Relaxed crystal structures

BaLaTi2O6 (P4/mmm), relaxed in PBE:
{"group": "P4/mmm", "cell": {"a": 3.993, "c": 7.947}, "sites": [["Ba", "1a", 0, 0, 0], ["La", "1b", 0, 0, 0.5], ["Ti", "2h", 0.5, 0.5, 0.2536], ["O", "1c", 0.5, 0.5, 0], ["O", "1d", 0.5, 0.5, 0.5], ["O", "4i", 0, 0.5, 0.2673]]}

BaLaSc2O5 (P4/mmm), relaxed in PBE:
{"group": "P4/mmm", "cell": {"a": 4.123, "c": 7.948}, "sites": [["Ba", "1a", 0, 0, 0], ["La", "1b", 0, 0, 0.5], ["Sc", "2h", 0.5, 0.5, 0.2579], ["O", "1c", 0.5, 0.5, 0], ["O", "4i", 0, 0.5, 0.2941]]}

BaYSc2O5 (P4/mmm), relaxed in PBE:
{"group": "P4/mmm", "cell": {"a": 4.07, "c": 7.758}, "sites": [["Ba", "1a", 0, 0, 0], ["Y", "1b", 0, 0, 0.5], ["Sc", "2h", 0.5, 0.5, 0.2684], ["O", "1c", 0.5, 0.5, 0], ["O", "4i", 0, 0.5, 0.3075]]}

Ba2La3Ti3O12 (P4/mmm), relaxed in PBE:
{"group": "P4/mmm", "cell": {"a": 4.035, "c": 17.81}, "sites": [["Ti", "1c", 0.5, 0.5, 0], ["O", "2f", 0, 0.5, 0], ["Ba", "2g", 0, 0, 0.1136], ["O", "2h", 0.5, 0.5, 0.1164], ["Ti", "2h", 0.5, 0.5, 0.2192], ["O", "4i", 0, 0.5, 0.2317], ["La", "2g", 0, 0, 0.3545], ["O", "4i", 0, 0.5, 0.4153], ["La", "1d", 0.5, 0.5, 0.5]]}

BaTiO2F (P4/mmm), relaxed in PBE:
{"group": "P4/mmm", "cell": {"a": 4.049, "c": 4.212}, "sites": [["Ba", "1a", 0, 0, 0], ["Ti", "1d", 0.5, 0.5, 0.5], ["O", "2e", 0, 0.5, 0.5], ["F", "1c", 0.5, 0.5, 0]]}

BaLaTi2O6 (P4/mmm), relaxed in PBE:
{"group": "P4/mmm", "cell": {"a": 3.992, "c": 15.952}, "sites": [["Ti", "1c", 0.5, 0.5, 0], ["O", "2f", 0, 0.5, 0], ["Ba", "2g", 0, 0, 0.1233], ["O", "2h", 0.5, 0.5, 0.1307], ["Ti", "2h", 0.5, 0.5, 0.2525], ["O", "4i", 0, 0.5, 0.264], ["La", "2g", 0, 0, 0.3719], ["O", "2h", 0.5, 0.5, 0.3786], ["Ti", "1d", 0.5, 0.5, 0.5], ["O", "2e", 0, 0.5, 0.5]]}

BaCeTi2O6 (P4/mmm), relaxed in PBE:
{"group": "P4/mmm", "cell": {"a": 3.983, "c": 7.934}, "sites": [["Ba", "1a", 0, 0, 0], ["Ce", "1b", 0, 0, 0.5], ["Ti", "2h", 0.5, 0.5, 0.255], ["O", "1c", 0.5, 0.5, 0], ["O", "1d", 0.5, 0.5, 0.5], ["O", "4i", 0, 0.5, 0.268]]}
